Relaxed structures: Fm-3m Co2MnGe(110) on Fm-3m Na2Se(110)

3 cells of Co2MnGe(110) on 2 of Na2Se(110), with [1-1-2] along [001]; the film is strained by −3.0% and −3.0% in the plane and +3.3% along its normal. The learned potential PET-MAD placed the film on the substrate, for up to three pairs of terminations. DFT then relaxed up to 6 Å on each side of the interface, with the rest of the substrate held and the rest of the film rigid, and the same atoms of each slab alone.

The interface (36 Co, 18 Ge, 18 Mn, 32 Na and 16 Se atoms), relaxed in r2SCAN+rVV10:
120
Lattice="0 6.7356 0 -9.5255 0 0 0 0 43.2" pbc="T T F"
Na -9.521 1.824 6.706
Na -4.758 1.824 6.706
Se -7.139 3.365 6.713
Se -2.377 3.365 6.713
Na -9.521 4.904 6.713
Na -4.758 4.904 6.713
Se -4.764 0.001 8.953
Se -0.001 0.001 8.953
Na -7.144 1.697 9.041
Na -2.382 1.697 9.041
Na -7.146 5.037 9.038
Na -2.384 5.037 9.038
Na -4.763 1.684 11.403
Na 0 1.684 11.403
Se -7.144 3.368 11.403
Se -2.381 3.368 11.403
Na -4.763 5.052 11.403
Na 0 5.052 11.403
Se -4.763 0 13.784
Se 0 0 13.784
Na -7.144 1.684 13.784
Na -2.381 1.684 13.784
Na -7.144 5.052 13.784
Na -2.381 5.052 13.784
Na -4.763 1.684 16.166
Na 0 1.684 16.166
Se -7.144 3.368 16.166
Se -2.381 3.368 16.166
Na -4.763 5.052 16.166
Na 0 5.052 16.166
Se -4.763 0 18.547
Se 0 0 18.547
Na -7.144 1.684 18.547
Na -2.381 1.684 18.547
Na -7.144 5.052 18.547
Na -2.381 5.052 18.547
Na -0.002 1.704 20.873
Se -2.414 3.334 20.941
Se -7.109 3.401 20.94
Na -9.522 5.033 20.872
Na -4.804 1.707 21.002
Na -4.72 5.028 21.003
Se -9.523 0.001 23.115
Na -2.304 1.605 23.387
Na -7.477 1.918 23.426
Na -2.034 4.809 23.428
Na -7.224 5.123 23.387
Se -4.763 6.73 23.974
Co -8.742 1.051 26.01
Mn -6.327 1.136 25.992
Co -3.899 1.166 25.97
Mn -9.523 3.359 25.964
Ge -4.76 3.359 26.001
Co -5.625 5.55 25.966
Mn -3.196 5.581 25.993
Co -0.782 5.667 26.015
Co -2.442 3.281 26.082
Co -7.079 3.438 26.081
Ge -1.552 1.131 26.16
Ge -7.972 5.587 26.16
Co -7.125 0.008 28.096
Ge -7.93 2.235 28.063
Co -5.55 2.229 28.082
Mn -3.176 2.229 28.125
Co -0.771 2.256 28.115
Co -8.751 4.461 28.116
Mn -6.346 4.488 28.126
Co -3.972 4.488 28.083
Ge -1.592 4.482 28.065
Mn -9.524 6.726 28.104
Ge -4.761 6.726 28.073
Co -2.398 6.71 28.097
Co -8.732 1.113 30.138
Mn -6.348 1.118 30.143
Co -3.966 1.112 30.145
Ge -1.585 1.111 30.141
Co -7.136 3.364 30.139
Ge -4.761 3.359 30.137
Co -2.387 3.354 30.139
Ge -7.938 5.607 30.141
Co -5.557 5.606 30.145
Mn -3.175 5.6 30.143
Co -0.79 5.605 30.139
Mn -9.524 3.359 30.157
Ge -7.936 2.236 32.183
Co -5.554 2.236 32.183
Mn -3.173 2.236 32.183
Co -0.791 2.236 32.183
Co -8.729 4.481 32.183
Mn -6.348 4.481 32.183
Co -3.966 4.481 32.183
Ge -1.585 4.481 32.183
Mn -9.523 6.726 32.183
Co -7.142 6.726 32.183
Ge -4.76 6.726 32.183
Co -2.379 6.726 32.183
Co -8.729 1.113 34.254
Mn -6.348 1.113 34.254
Co -3.966 1.113 34.254
Ge -1.585 1.113 34.254
Mn -9.523 3.358 34.254
Co -7.142 3.358 34.254
Ge -4.76 3.358 34.254
Co -2.379 3.358 34.254
Ge -7.936 5.603 34.254
Co -5.554 5.603 34.254
Mn -3.173 5.603 34.254
Co -0.791 5.603 34.254
Ge -7.936 2.236 36.324
Co -5.554 2.236 36.324
Mn -3.173 2.236 36.324
Co -0.791 2.236 36.324
Co -8.729 4.481 36.324
Mn -6.348 4.481 36.324
Co -3.966 4.481 36.324
Ge -1.585 4.481 36.324
Mn -9.523 6.726 36.324
Co -7.142 6.726 36.324
Ge -4.76 6.726 36.324
Co -2.379 6.726 36.324

The strained slab of Fm-3m Co2MnGe(110) alone (36 Co, 18 Ge and 18 Mn atoms), relaxed in r2SCAN+rVV10:
72
Lattice="0 6.7356 0 -9.5255 0 0 0 0 24" pbc="T T F"
Co -8.755 1.069 6.931
Mn -6.342 1.111 6.867
Ge -1.58 1.111 6.876
Co -3.93 1.154 6.931
Co -2.404 3.314 6.931
Mn -9.518 3.357 6.867
Co -7.105 3.399 6.931
Ge -4.755 3.357 6.876
Ge -7.93 5.602 6.876
Co -5.579 5.559 6.931
Mn -3.167 5.602 6.867
Co -0.755 5.644 6.931
Ge -7.929 2.234 8.929
Ge -1.579 4.479 8.929
Ge -4.754 6.724 8.929
Co -5.554 2.229 8.951
Mn -3.167 2.234 8.963
Co -0.78 2.238 8.951
Co -8.729 4.474 8.951
Mn -6.342 4.479 8.963
Co -3.955 4.483 8.951
Mn -9.517 6.724 8.963
Co -7.13 6.729 8.951
Co -2.379 6.719 8.951
Co -8.727 1.11 10.997
Mn -6.342 1.111 10.992
Co -3.958 1.113 10.997
Ge -1.58 1.111 10.985
Mn -9.518 3.357 10.992
Co -7.133 3.358 10.997
Ge -4.755 3.357 10.985
Co -2.377 3.355 10.997
Ge -7.93 5.602 10.985
Co -5.552 5.6 10.997
Mn -3.167 5.602 10.992
Co -0.783 5.604 10.997
Ge -7.93 2.234 13.035
Co -5.548 2.234 13.035
Mn -3.167 2.234 13.035
Co -0.786 2.234 13.035
Co -8.723 4.479 13.035
Mn -6.342 4.479 13.035
Co -3.961 4.479 13.035
Ge -1.579 4.479 13.035
Mn -9.517 6.724 13.035
Co -7.136 6.724 13.035
Ge -4.755 6.724 13.035
Co -2.373 6.724 13.035
Co -8.723 1.111 15.105
Mn -6.342 1.111 15.105
Co -3.961 1.111 15.105
Ge -1.579 1.111 15.105
Mn -9.517 3.356 15.105
Co -7.136 3.356 15.105
Ge -4.755 3.356 15.105
Co -2.373 3.356 15.105
Ge -7.93 5.602 15.105
Co -5.548 5.602 15.105
Mn -3.167 5.602 15.105
Co -0.786 5.602 15.105
Ge -7.93 2.234 17.176
Co -5.548 2.234 17.176
Mn -3.167 2.234 17.176
Co -0.786 2.234 17.176
Co -8.723 4.479 17.176
Mn -6.342 4.479 17.176
Co -3.961 4.479 17.176
Ge -1.579 4.479 17.176
Mn -9.517 6.724 17.176
Co -7.136 6.724 17.176
Ge -4.755 6.724 17.176
Co -2.373 6.724 17.176
